Relaxed structures: amorphous Zr70Mo15W15

A learned potential made each cell by melting and quenching, and DFT then relaxed it at 0 K.

A cell of the glass, with its volume free (15 Mo, 15 W and 70 Zr atoms), relaxed in r2SCAN:
100
Lattice="12.8085 0 0 0 12.8085 0 0 0 12.8085" pbc="T T T"
Zr 3.88 5.068 0.033
Zr 10.422 5.176 0.131
W 0.195 12.482 0.117
W 6.181 7.654 0.288
Zr 7.964 11.714 0.328
W 8.563 8.515 0.352
Zr 0.846 6.398 0.576
Zr 4.827 10.263 0.955
Mo 6.792 1.869 1.146
Zr 0.989 9.65 1.056
Zr 10.681 10.413 1.241
W 2.7 12.359 1.176
Zr 10.703 0.959 1.589
Zr 4.018 2.254 1.559
Zr 0.98 1.971 1.877
Zr 11.909 4.111 2.305
Zr 8.664 3.525 2.398
Zr 5.671 4.636 2.438
Zr 8.211 6.645 2.439
Zr 11.465 7.173 2.479
Mo 8.303 0.335 2.632
Zr 2.483 4.781 2.72
Mo 0.137 12.009 2.665
Zr 5.542 12.505 2.71
Zr 7.54 9.913 2.875
Zr 4.57 7.659 2.957
Zr 2.623 10.364 3.562
W 12.388 9.55 3.725
Zr 1.535 7.474 3.791
Zr 2.743 0.469 3.866
Zr 10.195 11.558 3.99
W 6.416 2.123 4.145
W 9.747 8.514 4.146
Zr 11.894 1.7 4.292
W 3.95 3.028 4.394
Mo 9.064 2.037 4.615
Zr 10.109 5.232 4.706
Zr 7.101 4.578 5.049
W 7.503 12.426 5.002
Zr 6.782 7.594 5.086
Zr 5.441 10.454 5.127
Zr 0.507 4.724 5.161
Zr 3.878 5.647 5.3
Zr 0.195 11.913 5.41
Mo 11.894 7.26 5.615
W 8.328 9.944 5.803
Zr 3.664 8.552 6.127
Mo 0.961 9.212 6.125
Zr 4.965 0.502 6.223
Zr 1.773 2.032 6.235
Zr 11.103 9.821 6.486
Zr 2.721 11.577 6.525
Zr 9.878 12.749 6.689
Zr 11.22 2.913 6.766
Zr 5.042 3.267 7.034
Zr 9.212 7.282 7.027
Zr 7.756 1.955 7.13
Mo 8.992 4.462 7.255
Mo 2.51 4.344 7.518
W 7.201 11.826 7.512
W 11.589 5.597 7.57
Zr 1.254 6.916 7.64
Mo 12.726 0.534 7.846
Zr 6.722 5.662 7.981
Zr 6.429 8.625 7.975
Mo 3.989 6.221 8.104
Mo 8.787 9.808 8.601
Zr 4.814 11.11 8.604
Zr 0.954 10.642 8.682
Zr 2.72 0.846 8.839
Zr 11.419 8.198 9.106
Zr 10.867 11.428 9.088
Zr 0.537 3.223 9.233
Zr 3.436 8.745 9.199
Zr 5.677 1.072 9.271
Zr 10.361 1.693 9.385
Zr 7.349 3.523 9.876
Zr 3.99 3.609 9.93
Zr 10.18 4.707 9.885
Zr 8.101 12.475 10.147
Mo 0.161 0.231 10.316
Zr 2.2 5.824 10.394
Zr 8.419 7.298 10.388
Zr 5.352 6.468 10.59
Mo 12.438 5.627 10.746
Zr 1.175 8.441 10.95
Zr 6.438 9.744 11.046
W 9.444 9.972 11.202
W 12.271 10.422 11.357
Zr 2.602 11.194 11.367
W 10.522 12.577 11.743
Zr 2.337 1.611 11.767
Zr 11.961 2.463 11.997
Zr 8.769 2.093 12.139
Mo 5.634 2.985 12.124
Zr 5.142 0.079 12.176
Zr 11.221 7.878 12.186
Mo 1.217 4.031 12.53
Zr 7.359 5.12 12.618
Zr 3.494 8.059 12.765

A cell of the glass, with its volume free (15 Mo, 15 W and 70 Zr atoms), relaxed in r2SCAN:
100
Lattice="12.8008 0 0 0 12.8008 0 0 0 12.8008" pbc="T T T"
Zr 0.053 8.697 0.026
Mo 4.719 6.088 0.161
Zr 12.165 5.086 0.39
W 7.046 7.888 0.497
W 1.65 11.286 0.472
W 5.355 3.469 0.725
Zr 11.639 11.529 0.836
Zr 9.214 0.707 0.931
Zr 2.122 6.616 0.912
Zr 12.427 1.67 0.957
Zr 6.599 10.533 1.189
Zr 3.012 1.447 1.597
Zr 9.943 9.025 1.709
Zr 6.094 0.783 1.775
Mo 7.936 3.351 1.777
Zr 9.389 5.986 1.968
Mo 1.992 9.078 2.245
Mo 3.887 11.239 2.239
Zr 0.978 3.85 2.57
Zr 3.726 4.5 2.574
Zr 6.425 5.689 2.648
Zr 4.731 8.17 2.592
Zr 12.244 7.118 2.744
Zr 10.701 3.326 2.756
Mo 12.619 9.822 2.936
Zr 1.19 12.175 3.07
Zr 8.581 11.502 3.192
Zr 11.09 0.181 3.463
Zr 7.7 8.363 3.618
Zr 8.399 1.704 3.861
Zr 5.649 2.858 4.12
Zr 5.926 11.262 4.113
Zr 2.583 6.677 4.336
Zr 8.672 4.884 4.526
Zr 3.492 0.488 4.558
Zr 3.044 9.982 4.641
Zr 10.621 10.193 4.679
Zr 0.067 1.95 4.852
Zr 2.486 3.558 5.188
Zr 12.197 5.127 5.174
Mo 5.139 5.643 5.317
Zr 10.202 7.456 5.333
Mo 5.487 8.218 5.499
Zr 0.43 8.4 5.537
Zr 0.083 11.785 5.869
Zr 10.204 2.606 6.128
Zr 7.14 0.592 6.177
Zr 8.061 9.91 6.336
Mo 7.471 6.713 6.422
Zr 7.199 3.663 6.704
W 5.098 10.635 6.676
Zr 9.967 12.424 6.658
W 4.612 0.515 6.973
Mo 3.468 8.046 6.975
Zr 1.866 1.248 7.185
W 9.748 5.165 7.217
Zr 4.399 3.485 7.355
Zr 1.935 5.655 7.367
Zr 2.537 10.945 7.408
Zr 11.291 9.88 7.63
W 11.854 6.707 7.815
Zr 12.399 3.856 7.947
Mo 5.036 6.297 7.939
Mo 9.263 7.594 8.226
W 6.564 8.37 8.389
Zr 1.05 8.462 8.51
Zr 6.646 11.552 8.567
Zr 11.993 1.18 8.726
Mo 0.83 11.927 8.891
Zr 9.354 2.75 9.043
Zr 6.16 1.797 9.071
Zr 7.391 5.332 9.149
Mo 4.282 9.271 9.155
Mo 8.944 9.967 9.215
Zr 2.274 2.955 9.547
Zr 3.838 12.62 9.673
Zr 9.062 12.706 9.806
Zr 10.292 5.335 10.245
Zr 11.232 8.337 10.294
Zr 0.481 5.65 10.357
Zr 3 6.867 10.362
Zr 4.867 4.305 10.571
W 5.674 7.171 10.714
Zr 2.031 10.238 10.726
Zr 11.828 11.416 10.657
W 8.284 7.703 10.788
Mo 12.364 3.166 10.931
Zr 6.196 9.965 11.019
Zr 1.344 0.713 11.444
W 10.767 1.341 11.463
Zr 7.593 2.465 11.735
Zr 6.618 12.68 11.676
W 4.375 1.728 11.794
Zr 9.19 10.242 11.989
Zr 7.495 5.319 12.32
Zr 2.344 3.77 12.491
W 10.188 7.031 12.47
W 4.038 12.02 12.621
W 9.934 3.562 12.686
Zr 3.953 8.967 12.681

A cell of the glass, with its volume free (15 Mo, 15 W and 70 Zr atoms), relaxed in r2SCAN:
100
Lattice="12.8165 0 0 0 12.8165 0 0 0 12.8165" pbc="T T T"
Mo 8.284 10.118 0.131
Mo 2.695 1.83 0.2
Zr 1.762 4.321 0.292
W 8.007 3.44 0.358
Zr 10.644 12.402 0.742
Zr 7.801 0.287 0.928
Zr 10.956 4.726 0.912
Zr 3.741 9.967 0.858
Zr 12.796 1.83 1.049
Zr 5.156 4.386 1.146
Zr 0.235 10.957 1.054
Mo 0.556 6.431 1.544
Zr 4.731 0.036 1.758
W 6.585 10.316 1.816
Zr 5.335 7.549 1.958
Zr 11.493 8.163 2.016
W 9.849 2.468 2.153
Zr 7.985 5.192 2.462
Zr 8.412 8.014 2.509
Zr 1.9 8.986 2.63
Zr 9.702 10.642 2.692
Zr 3.294 2.689 2.843
Zr 2.958 5.933 2.781
Zr 1.792 12.506 2.958
Zr 6.622 2.217 3.146
Mo 0.648 4.455 3.122
W 11.736 12.808 3.393
W 9.107 0.477 3.601
Mo 12.066 2.549 3.595
Zr 10.833 5.644 3.922
Zr 4.703 10.266 3.888
Mo 6.733 12.336 3.899
W 12.522 10.309 4.014
Zr 5.51 4.835 4.263
Mo 6.201 7.706 4.313
Mo 8.914 3.442 4.404
W 3.908 0.236 4.557
Zr 0.486 7.366 4.585
W 10.524 8.591 4.707
Zr 7.755 9.94 4.907
Zr 1.736 2.188 5.229
Mo 2.772 4.903 5.328
Zr 3.642 7.625 5.287
Zr 8.25 6.505 5.58
Zr 2.302 10.525 5.618
Zr 10.243 11.369 5.655
Zr 10.717 1.836 5.841
Zr 0.276 12.541 5.931
Zr 12.785 4.502 5.981
Zr 7.845 0.932 6.23
Zr 4.95 2.263 6.153
W 7.387 3.811 6.336
W 11.392 6.897 6.746
Zr 5.066 11.724 6.769
Zr 12.539 9.535 6.991
Zr 5.25 5.54 7.101
Zr 6.143 8.527 7.072
Mo 2.729 0.846 7.237
W 9.436 8.592 7.207
Zr 1.68 6.711 7.354
Zr 9.982 4.544 7.513
Zr 7.945 10.916 7.793
Zr 2.662 3.758 7.858
W 3.354 9.21 7.921
Zr 12.728 2.061 8.14
Zr 10.924 12.389 8.239
Zr 1.84 11.666 8.647
Mo 12.619 4.963 8.771
Zr 7.708 6.375 8.814
Zr 6.561 3.384 8.957
Mo 10.53 9.911 9.002
Zr 6.959 0.293 9.094
Zr 9.656 1.942 9.254
W 5.262 10.333 9.261
Zr 4.274 0.653 9.469
Zr 4.22 7.17 9.45
Zr 10.783 7.188 9.652
Zr 0.985 8.117 9.732
Mo 1.759 5.378 10.203
Zr 8.006 9.142 10.234
Zr 1.923 2.176 10.372
Zr 3.985 4.306 10.736
Zr 9.356 4.57 10.734
Zr 12.688 10.726 10.706
Zr 3.167 9.74 10.884
Zr 12.179 0.625 11.038
Zr 9.253 12.015 10.958
Zr 12.179 3.657 11.074
Mo 7.699 1.946 11.172
Zr 6.481 5.167 11.492
Zr 5.95 11.604 11.767
Mo 12.443 6.467 11.907
Zr 5.862 8.45 12.006
Zr 2.47 12.357 12.025
Zr 10.729 9.256 12.105
Zr 5.296 1.931 12.191
W 10.142 2.021 12.294
Zr 3.087 6.984 12.426
Zr 8.771 6.873 12.466
W 0.765 8.671 12.624

A cell of the glass, with its volume free (15 Mo, 15 W and 70 Zr atoms), relaxed in r2SCAN:
100
Lattice="12.7902 0 0 0 12.7902 0 0 0 12.7902" pbc="T T T"
Zr 1.838 0.288 0.024
Zr 5.81 8.661 0.327
Zr 6.964 2.206 0.537
Zr 11.842 0.788 0.738
Zr 3.761 2.596 0.807
Zr 5.518 5.243 0.77
Zr 8.643 9.708 0.801
Zr 8.873 12.777 1.045
Zr 11.456 10.483 1.187
Zr 8.699 4.72 1.41
Zr 10.604 7.199 1.48
Zr 5.691 12.321 1.564
Zr 11.744 4.106 1.93
Zr 1.987 5.089 1.895
Zr 0.983 7.93 2.15
W 1.367 2.093 2.196
Zr 7.382 7.221 2.308
Zr 3.649 10.11 2.664
Zr 1.008 11.568 2.831
Mo 3.446 0.454 3.017
Zr 9.223 2.329 2.974
Zr 4.295 7.222 3.005
Mo 6.516 9.879 3.102
W 9.346 8.897 3.403
Zr 11.913 1.146 3.716
Zr 6.052 1.976 3.661
Zr 10.166 11.451 3.684
Mo 7.785 0.03 3.776
W 12.106 9.274 3.813
Zr 3.489 3.472 3.904
Zr 6.532 4.826 3.89
Mo 9.264 5.691 4.138
Zr 11.875 6.469 4.252
W 0.596 3.586 4.407
W 5.408 11.955 4.496
Mo 1.651 1.089 4.896
W 10.814 3.641 4.88
Zr 1.982 8.639 4.865
Mo 1.634 5.818 5.01
Zr 7.169 7.575 5.149
W 2.913 11.492 5.282
W 9.649 0.791 5.497
Zr 4.816 9.284 5.519
Zr 4.127 5.991 5.738
Mo 4.176 1.161 5.813
Zr 10.031 8.79 5.834
Zr 7.707 10.677 5.757
Zr 12.751 11.343 5.771
Zr 8.444 3.384 6.122
Mo 5.407 3.433 6.34
Zr 7.027 0.878 6.761
Zr 12.247 1.715 6.769
Zr 2.338 3.32 6.846
Zr 12.267 4.896 6.925
Zr 12.556 8.271 6.876
W 6.529 5.778 7.104
Mo 9.948 11.607 7.14
Zr 9.411 6.146 7.213
Mo 1.846 6.545 7.599
Zr 2.387 9.86 7.617
Zr 4.897 11.6 7.668
Zr 2.163 0.371 7.76
Mo 4.288 7.663 7.954
Zr 7.08 8.457 8.11
Zr 9.771 1.165 8.401
W 4.766 1.848 8.502
Zr 4.117 4.771 8.738
Zr 12.232 11.552 8.662
Zr 7.283 3.967 8.841
Zr 10.07 9.286 8.832
Zr 7.719 11.472 8.884
Zr 11.76 6.629 9.424
Zr 10.374 3.938 9.461
Zr 0.928 4.301 9.558
Mo 8.843 6.655 9.919
Zr 0.788 8.899 9.865
Mo 2.613 6.864 10.027
Zr 4.599 9.391 10.113
Zr 12.759 1.284 10.167
W 2.768 2.401 10.249
Zr 2.214 11.732 10.202
Zr 7.606 1.359 10.381
Zr 5.872 6.519 10.567
W 7.847 9.01 10.752
Zr 4.75 0.402 10.94
Zr 5.383 3.386 11.087
Zr 9.819 11.846 11.063
W 12.405 11.238 11.341
Mo 7.993 4.335 11.529
Zr 10.833 8.551 11.597
W 3.064 4.865 11.684
Zr 6.865 11.354 11.796
Mo 10.641 5.413 11.935
Zr 10.07 2.527 12.182
Zr 0.581 3.259 12.348
Zr 0.419 6.402 12.264
W 8.242 6.936 12.429
Zr 3.294 7.493 12.644
Zr 3.84 10.903 12.641
Zr 1.176 9.726 12.665

A cell of the glass, with its volume free (15 Mo, 15 W and 70 Zr atoms), relaxed in r2SCAN:
100
Lattice="12.8141 0 0 0 12.8141 0 0 0 12.8141" pbc="T T T"
Zr 6.52 0.315 0.178
Zr 1.541 2.188 0.308
Zr 12.656 8.324 0.281
Zr 4.297 3.674 0.369
Zr 7.542 3.176 0.533
Zr 11.026 3.669 0.858
W 3.669 6.454 0.873
Mo 6.814 10.09 0.94
Zr 0.925 5.382 1.008
W 4.219 11.202 1.036
Zr 9.418 8.673 1.088
Mo 11.804 0.529 1.251
Mo 11.034 6.393 1.296
Zr 6.652 6.773 1.438
Zr 1.382 12.139 1.662
Zr 9.101 11.894 1.844
Zr 2.302 9.076 1.931
Zr 4.175 1.202 2.132
Zr 11.783 10.218 2.555
W 6.995 1.563 2.724
W 0.006 2.242 2.764
Zr 8.887 4.944 2.791
Zr 5.123 8.959 2.83
Zr 9.794 1.984 2.86
Mo 6.239 11.819 2.886
Zr 2.382 3.679 3.028
Zr 5.753 4.109 3.072
Zr 3.61 6.257 3.538
W 3.532 11.387 3.613
Zr 12.037 4.759 3.724
Zr 0.462 7.558 3.705
Zr 8.18 9.453 3.66
Zr 10.26 7.334 4.066
W 1.057 10.6 4.257
Zr 11.915 12.769 4.299
Zr 2.069 0.987 4.474
Zr 6.806 6.759 4.56
Zr 8.572 12.502 4.778
Zr 5.173 0.663 5.1
Zr 7.714 2.698 5.167
Zr 3.155 8.734 5.249
Zr 5.821 10.553 5.312
Zr 11.009 10.007 5.479
Zr 11.088 2.529 5.635
Mo 1.064 3.338 5.72
Zr 4.074 3.562 5.708
W 9.495 4.823 5.715
Zr 1.902 5.965 6.075
Mo 4.723 6.372 6.136
Zr 2.654 11.551 6.396
Zr 11.755 6.119 6.477
W 8.383 9.979 6.451
Zr 0.569 8.806 6.712
Zr 8.74 7.319 6.788
Zr 6.882 4.818 7.143
Zr 0.371 0.979 7.161
Mo 7.451 12.366 7.179
Zr 5.779 8.619 7.424
W 3.195 1.451 7.481
Zr 10.164 12.171 7.54
Zr 6.08 1.91 7.791
Zr 9.142 2.459 7.958
Mo 1.852 3.884 8.034
Zr 5.156 11.733 8.196
Zr 10.805 8.884 8.357
Zr 12.153 3.724 8.632
Zr 3.682 6.636 8.686
Zr 2.713 9.523 8.788
Zr 0.162 11.374 8.808
Zr 4.413 3.947 8.894
Zr 9.812 5.586 8.955
Zr 0.458 6.751 9.01
Zr 7.899 9.997 9.246
Mo 2.823 12.356 9.317
W 11.233 1.027 9.535
Zr 7.192 6.821 9.503
Zr 7.946 0.332 9.935
Zr 1.425 1.705 9.953
Mo 4.914 8.683 10.119
Zr 7.196 3.478 10.34
W 10.445 11.315 10.275
Zr 4.643 1.581 10.615
Mo 12.615 9.409 10.57
Mo 9.95 3.264 10.68
Zr 2.015 4.577 10.888
Zr 9.937 8.373 11.056
Zr 5.402 11.124 11.17
Zr 11.819 5.766 11.391
Zr 2.264 7.49 11.422
Mo 12.238 2.808 11.512
Zr 5.261 5.871 11.49
Mo 12.762 12.673 11.507
Zr 2.032 10.58 11.739
W 7.128 8.423 11.782
W 8.464 10.962 11.964
Zr 8.708 5.678 12.138
Mo 3.306 0.188 12.231
Zr 9.815 0.88 12.24
W 4.563 8.683 12.739
W 11.293 10.906 12.683

A cell of the glass, with its volume free (15 Mo, 15 W and 70 Zr atoms), relaxed in r2SCAN:
100
Lattice="12.802 0 0 0 12.802 0 0 0 12.802" pbc="T T T"
Zr 1.067 4.936 0.033
Zr 6.533 10.145 0.232
W 2.756 2.471 0.299
Mo 1.378 0.054 0.362
Zr 3.26 10.262 0.367
Zr 4.518 4.748 0.557
Zr 4.492 0.172 0.66
Zr 7.615 3.456 0.876
Zr 9.767 11.044 1.105
Zr 12.01 7.124 1.319
W 2.061 7.596 1.342
Zr 0.291 10.126 1.505
Zr 7.35 0.205 1.606
W 9.986 1.464 1.563
Zr 12.731 2.251 1.61
Zr 9.118 8.079 1.692
Zr 10.403 4.372 1.973
Zr 5.307 7.972 2.133
W 5.217 2.5 2.202
Mo 8.109 5.609 2.637
Mo 4.882 10.732 2.668
Zr 2.249 12.334 2.68
Mo 0.331 5.1 2.757
W 12.023 12.47 2.921
Zr 2.522 2.73 2.954
Zr 3.037 5.788 3.033
W 2.756 9.324 3.245
Zr 7.741 10.346 3.211
Zr 8.091 2.378 3.576
Zr 5.763 4.831 3.725
Mo 9.671 12.668 3.65
Zr 10.847 9.749 3.784
Zr 5.147 0.415 3.959
Zr 0.733 7.692 4.139
Zr 11.21 2.44 4.287
Zr 10.982 6.125 4.377
Zr 7.721 7.459 4.406
W 0.673 10.73 4.602
W 8.662 4.564 5.057
Zr 4.533 7.821 5.122
Zr 1.241 0.92 5.252
Zr 0.796 4.164 5.431
Zr 3.171 11.263 5.375
Zr 5.946 10.409 5.534
Zr 3.762 2.868 5.571
Mo 3.003 5.876 5.703
Zr 7.856 12.602 5.761
Zr 6.549 2.608 6.025
Zr 11.398 12.208 5.956
W 9.348 2.05 6.447
Zr 9.138 9.978 6.531
Zr 11.94 9.14 6.574
Zr 5.955 5.398 6.752
Zr 9.457 6.677 6.821
W 10.921 4.242 6.859
Zr 2.122 8.661 6.863
Mo 12.071 1.94 7.028
Zr 6.984 8.19 7.326
Zr 4.682 0.03 7.37
Zr 12.635 6.496 7.549
Mo 2.149 1.805 7.825
Mo 4.617 10.046 7.799
Zr 1.379 11.478 7.837
Zr 2.785 4.681 7.863
Mo 8.205 4.197 7.952
W 7.111 10.943 8.318
Zr 9.73 12.561 8.33
Zr 4.392 7.322 8.399
Zr 4.809 2.568 8.679
Zr 7.358 1.283 8.764
W 11.5 10.731 9.052
Zr 0.134 3.871 9.236
Zr 9.949 8.256 9.218
Zr 10.191 2.441 9.291
W 10.297 5.269 9.299
Zr 12.571 0.619 9.396
W 0.319 8.895 9.364
Mo 7.606 6.571 9.548
Zr 1.935 6.557 10.021
Zr 3.245 9.756 10.027
Mo 6.457 8.855 10.099
Zr 5.411 5.182 10.195
Zr 3.015 0.476 10.4
Zr 5.726 11.948 10.443
Zr 2.952 3.647 10.64
Zr 7.977 3.833 10.733
Mo 12.13 6.524 10.721
Zr 8.88 10.933 10.733
Zr 0.85 11.152 11.138
W 0.76 1.895 11.526
Zr 8.484 0.95 11.666
Zr 5.511 2.204 11.686
Mo 8.415 8.673 11.771
Zr 11.27 9.163 11.8
Zr 9.727 6.23 11.93
Zr 11.026 3.32 11.968
Zr 4.205 7.506 11.978
Mo 1.192 8.33 11.963
Zr 11.398 0.009 12.299
Zr 6.922 6.512 12.741
